Relaxed surfaces of RhTe2 (P-3m1)

Miller indices refer to the conventional cell with roughly a = 3.9 Å, c = 5.5 Å. A slab's termination, or an adsorbate's site, needn't be the most stable one. Unless it was free, the lattice is the bulk crystal's, which may come from another functional.

A (0001) slab (2 Rh and 4 Te atoms), relaxed in r2SCAN:
6
Lattice="3.9239 0 0 -1.962 3.3982 0 0 0 22.4928" pbc="T T F"
Te 1.962 1.133 7.1
Rh 0 0 8.507
Te 0 2.265 9.876
Te 1.962 1.133 12.617
Rh 0 0 13.986
Te 0 2.265 15.393

A (0001) slab with OH added as an adsorbate (1 H, 1 O, 6 Rh and 12 Te atoms), relaxed in r2SCAN with the first 9 atoms held:
20
Lattice="0 6.7964 0 -5.8859 3.3982 0 0 0 22.4928" pbc="T T F"
Te -1.962 1.133 5.85
Te -3.924 4.531 5.85
Te 0 4.531 5.85
Rh 0 0 7.257
Rh -1.962 3.398 7.257
Rh -3.924 6.796 7.257
Te -3.924 2.265 8.626
Te 0 2.265 8.626
Te -1.962 5.664 8.626
Te -1.962 1.138 11.415
Te -3.932 4.53 11.404
Te -5.877 7.928 11.404
Rh -1.962 3.341 12.831
Rh -5.831 3.429 12.84
Rh -3.978 6.827 12.84
Te -1.962 5.652 13.957
Te -3.92 2.27 14.258
Te -0.004 2.27 14.258
O -1.962 5.468 15.943
H -1.962 6.346 16.345

A (0001) slab with OH added as an adsorbate (1 H, 1 O, 6 Rh and 12 Te atoms), relaxed in r2SCAN with the first 9 atoms held:
20
Lattice="0 6.7964 0 -5.8859 3.3982 0 0 0 22.4928" pbc="T T F"
Te -1.962 1.133 5.85
Te -3.924 4.531 5.85
Te 0 4.531 5.85
Rh 0 0 7.257
Rh -1.962 3.398 7.257
Rh -3.924 6.796 7.257
Te -3.924 2.265 8.626
Te 0 2.265 8.626
Te -1.962 5.664 8.626
Te -4.071 4.435 11.285
Te -0.1 4.552 11.476
Te -1.988 7.809 11.494
Rh -2.097 3.37 12.737
Rh -4.009 6.672 12.747
Rh -5.789 3.428 12.861
Te -0.142 2.349 14.199
Te -3.888 8.886 14.195
Te -2.754 5.192 14.429
O -0.934 6.076 14.668
H -0.983 6.794 15.321
